Relaxed structures: LaPdIn4Ga2

In LaPdIn4Ga2, every Pd atom was replaced by Ag or Pt. Each began in the structure of LaPdIn4Ga2, and the atoms and the lattice relaxed within its symmetry.

LaPdIn4Ga2 (P4/mmm), relaxed in PBEsol (GPAW):
{"group": "P4/mmm", "cell": {"a": 4.54, "c": 8.6}, "sites": [["Ga", "2h", 0.5, 0.5, 0.1389], ["In", "4i", 0, 0.5, 0.3223], ["La", "1a", 0, 0, 0], ["Pd", "1b", 0, 0, 0.5]]}

LaAgIn4Ga2 (P4/mmm), relaxed in PBEsol (GPAW):
{"group": "P4/mmm", "cell": {"a": 4.73, "c": 8.251}, "sites": [["Ag", "1b", 0, 0, 0.5], ["Ga", "2h", 0.5, 0.5, 0.1454], ["In", "4i", 0, 0.5, 0.3163], ["La", "1a", 0, 0, 0]]}

LaPtIn4Ga2 (P4/mmm), relaxed in PBEsol (GPAW):
{"group": "P4/mmm", "cell": {"a": 4.546, "c": 8.618}, "sites": [["Ga", "2h", 0.5, 0.5, 0.1386], ["In", "4i", 0, 0.5, 0.3218], ["La", "1a", 0, 0, 0], ["Pt", "1b", 0, 0, 0.5]]}
